Relaxed surfaces of PSeSClZn4 (I-4)

Miller indices refer to the conventional cell with roughly a = 5.6 Å, c = 11.2 Å. A slab's termination, or an adsorbate's site, needn't be the most stable one. Unless it was free, the lattice is the bulk crystal's, which may come from another functional.

A (102) slab (6 Cl, 6 P, 6 S, 6 Se and 24 Zn atoms), relaxed in r2SCAN with the first 16 atoms held:
48
Lattice="5.6194 0 0 0 15.6574 0 0 0 24.0448" pbc="T T F"
Zn 1.457 0.008 10.883
S 2.81 1.898 11.094
P 2.81 5.812 11.094
Cl 2.81 9.726 11.094
Zn 1.209 11.794 11.133
Se 2.81 13.641 11.094
Zn 1.601 3.89 11.206
Zn 1.352 7.555 11.155
Zn 4.267 5.82 12.839
Zn 4.019 1.949 13.089
Se 0 3.795 13.05
S 0 7.709 13.05
P 0 11.624 13.05
Zn 4.162 13.367 13.111
Cl 0 15.538 13.05
Zn 4.41 9.702 13.162
P 2.946 9.839 6.708
Se 2.972 2.004 6.991
S 2.894 5.914 7.103
Cl 2.757 13.722 7.333
Zn 1.904 7.978 7.49
Zn 1.908 4.005 7.643
Zn 1.641 0.193 7.701
Zn 1.718 11.401 7.689
Zn 4.328 9.819 8.509
Zn 4.13 1.75 9.139
Cl 0.059 3.868 9.111
Zn 3.938 6.128 9.131
Se 0.044 7.856 9.1
S 5.609 11.711 9.12
Zn 4.399 13.699 9.199
P 5.577 15.648 9.156
Se 2.723 9.592 14.945
Zn 1.4 11.661 14.855
P 2.826 1.79 15.012
Cl 2.886 5.71 15.026
S 2.784 13.546 15.027
Zn 1.357 3.53 15.136
Zn 1.093 7.717 15.15
Zn 1.63 15.564 15.366
Zn 4.558 13.652 16.413
Zn 4.549 1.825 16.471
Zn 4.34 8.96 16.492
Zn 4.864 5.704 16.676
Cl 5.587 11.64 16.841
S 0.105 3.682 17.048
Se 0.099 15.482 17.235
P 0.258 7.615 17.298

A (110) slab (6 Cl, 6 P, 6 S, 6 Se and 24 Zn atoms), relaxed in r2SCAN:
48
Lattice="7.9471 0 0 0 10.9015 0 0 0 25.8606" pbc="T T F"
S 1.47 7.943 6.497
Cl 2.4 2.412 6.878
Zn 0.567 9.497 7.585
Zn 3.395 4.089 7.712
Zn 1.765 6.68 8.296
Se 7.824 5.186 8.72
Se 3.938 10.701 8.829
P 0.054 0.189 9.017
P 3.844 5.807 8.974
Zn 2.072 1.271 9.201
Zn 6.001 6.55 9.324
Zn 5.902 0.938 9.356
S 2.039 2.832 10.924
Cl 5.828 2.758 10.933
Zn 0.257 4.379 10.929
Zn 3.673 4.458 10.855
S 6.014 8.231 10.932
Zn 7.877 9.691 10.876
Zn 4.105 9.674 11.017
Cl 1.919 8.269 11.055
Zn 2.146 1.38 12.764
Zn 6.131 6.791 12.757
P 3.961 0.001 12.941
Se 7.94 0.169 12.91
P 0.012 5.452 12.92
Se 3.981 5.62 12.95
Zn 5.79 1.34 13.104
Zn 1.828 6.831 13.097
Cl 2.054 2.818 14.805
Zn 7.815 4.223 14.843
S 5.907 2.78 14.928
Cl 6.093 8.208 14.927
S 1.934 8.283 14.936
Zn 3.717 9.829 14.932
Zn 4.043 4.24 14.984
Zn 0.3 9.909 15.005
Zn 5.92 1.1 16.537
Zn 6.019 6.389 16.505
Zn 1.902 6.722 16.66
P 3.92 5.64 16.843
P 0.129 0.356 16.887
Se 0.035 5.251 17.031
Se 4.097 10.637 17.141
Zn 2.208 1.229 17.565
Zn 0.578 9.54 18.148
Zn 3.407 4.046 18.275
Cl 1.574 7.863 18.983
S 2.503 2.493 19.364

A (101) slab (3 Cl, 3 P, 3 S, 3 Se and 12 Zn atoms), relaxed in r2SCAN with the first 10 atoms held:
24
Lattice="5.6194 0 0 -2.8097 6.1323 0 0 0 28.1743" pbc="T T F"
Cl 0 1.135 11.215
Zn 1.352 5.23 11.965
P 2.81 3.558 12.463
Zn 1.601 1.772 13.182
S 0 5.98 13.712
Zn -1.352 4.122 14.114
Se 0 2.27 14.961
Zn 4.019 0.533 15.587
Cl 2.81 4.693 16.209
Zn 1.352 2.655 16.96
P -2.603 6.049 7.077
Zn 4.29 1.333 7.695
Zn 1.891 4.549 8.35
S 2.74 2.399 8.821
Zn 1.365 0.454 9.009
Se 0.027 4.814 9.89
Zn 4.096 3.044 10.694
P 2.868 1.032 17.463
Zn -1.126 5.493 18.452
S 0.02 3.449 18.693
Zn 4.324 1.499 19.204
Zn 1.823 3.93 19.98
Se -2.678 5.958 20.215
Cl 2.928 2.259 21.003

A (103) slab (4 Cl, 4 P, 4 S, 4 Se and 16 Zn atoms), relaxed in r2SCAN with the first 12 atoms held:
32
Lattice="5.6194 0 0 -2.8097 10.038 0 0 0 25.7824" pbc="T T F"
Se 2.81 3.56 10.784
Zn 1.457 5.587 10.971
S 2.81 7.4 11.547
Zn 1.601 9.332 12.045
P 0 1.201 12.31
Zn 4.162 2.899 12.71
Cl 0 5.04 13.073
Zn -1.601 7.061 13.514
Se 0 8.879 13.836
Zn 1.457 0.869 14.023
S 2.81 2.681 14.599
Zn 1.601 4.613 15.097
Cl 2.861 4.448 7.076
Se 2.945 8.256 7.554
Zn 1.683 6.256 7.882
S -0.002 2.033 8.386
Zn 4.676 0.032 8.555
Zn 4.366 3.926 8.826
P -0.036 5.836 9.28
Zn -1.464 7.582 9.55
Cl 0.062 9.683 10.049
Zn 1.026 1.962 10.407
P 2.778 6.54 15.365
Zn 1.331 8.253 15.795
Cl 0.107 0.326 16.212
Zn 3.84 2.41 16.666
Se -0.13 4.259 16.832
Zn -1.174 6.559 16.848
Zn 2.04 0.079 17.745
S 0.149 8.072 17.788
Zn 1.391 3.111 18.123
P 3.042 1.834 18.758
